Relaxed point defects in Tl2Ru2O7 (Fd-3m)

Each is one defect in a periodic cell, named by the atoms that it adds and removes. Nearby atoms may have rearranged, and its site needn't be the most stable one. Unless it was free, the lattice is the bulk crystal's, which may come from another functional.

One O vacancy (O55Ru16Tl16), relaxed in r2SCAN:
87
Lattice="0 -10.2271 0 10.1992 5.1136 5.1136 20.3984 0 20.4542" pbc="T T T"
Tl 0.018 -5.125 0.015
O 1.265 -3.801 1.244
O 1.282 -0.765 1.273
Tl 5.025 -7.578 2.649
O 6.441 -3.789 3.255
O 3.825 -9.713 3.835
O 7.03 -6.392 3.835
O 3.825 -3.071 3.835
O 5.937 -1.278 3.835
O 6.441 1.232 4.415
Tl 5.025 -5.205 5.022
Tl 7.631 -2.572 5.102
Ru 5.11 -0.01 5.121
Ru 7.679 2.544 5.127
O 8.964 -6.417 5.88
O 11.409 -1.859 6.345
O 6.441 -6.972 6.439
O 9.373 -3.852 6.375
O 8.476 1.261 6.409
O 8.886 -1.303 6.904
Ru 10.17 -2.57 7.657
Tl 10.217 2.541 7.682
Ru 12.739 5.103 7.662
Tl 12.822 -0.092 7.763
O 11.409 -3.882 8.368
O 8.924 -6.392 8.949
O 11.912 -6.392 8.949
O 10.819 -1.278 8.949
O 11.409 1.325 9.529
Tl 12.822 -2.465 10.135
Ru 12.739 -7.66 10.235
Tl 10.217 -5.098 10.215
O 14.024 -6.392 11.081
O 11.481 -6.906 11.511
O 14.606 -3.823 11.494
O 13.442 1.268 11.495
O 16.583 1.312 11.539
O 16.566 4.349 11.511
O 14.024 -1.279 12.269
Tl 12.767 -5.103 12.773
Ru 17.84 -5.116 12.787
Ru 15.31 -2.564 12.794
Tl 17.831 -0.012 12.769
Tl 15.28 2.546 12.774
O 16.566 -3.841 13.548
O 19.085 1.791 14.037
O 14.024 -9.373 14.062
O 14.024 -6.392 14.062
O 17.04 -6.392 14.062
O 19.085 -4.348 14.087
O 14.024 -3.411 14.062
O 16.136 -1.278 14.062
O 16.566 1.284 14.576
Ru 17.84 -7.668 15.338
Ru 15.31 0.008 15.331
Ru 20.369 -5.101 15.354
Tl 17.831 -2.545 15.356
O 19.085 -6.367 16.107
O 16.583 -3.869 16.585
O 19.572 -3.818 16.636
O 16.64 -0.698 16.572
O 18.675 1.296 16.602
O 21.664 1.244 16.653
O 21.608 4.415 16.666
O 19.163 -1.253 17.131
Ru 22.938 -5.106 17.908
Ru 20.407 -2.554 17.9
Ru 17.878 0.013 17.885
Tl 20.416 2.569 17.882
O 21.68 -3.83 18.662
O 19.163 -9.461 19.15
O 19.124 -6.392 19.176
O 22.111 -6.392 19.176
O 19.163 -3.323 19.201
O 21.208 -1.278 19.176
O 21.68 1.273 19.689
Ru 22.938 2.549 20.444
Tl 22.966 -2.567 20.465
Ru 20.407 -0.003 20.452
Tl 25.479 0.01 20.465
O 24.223 -6.392 20.969
O 24.805 -3.847 21.745
O 26.766 -1.793 21.727
O 23.641 1.289 21.743
O 24.223 -1.279 22.157
Ru 25.509 -2.547 23.003
Tl 28.03 0.015 23.023
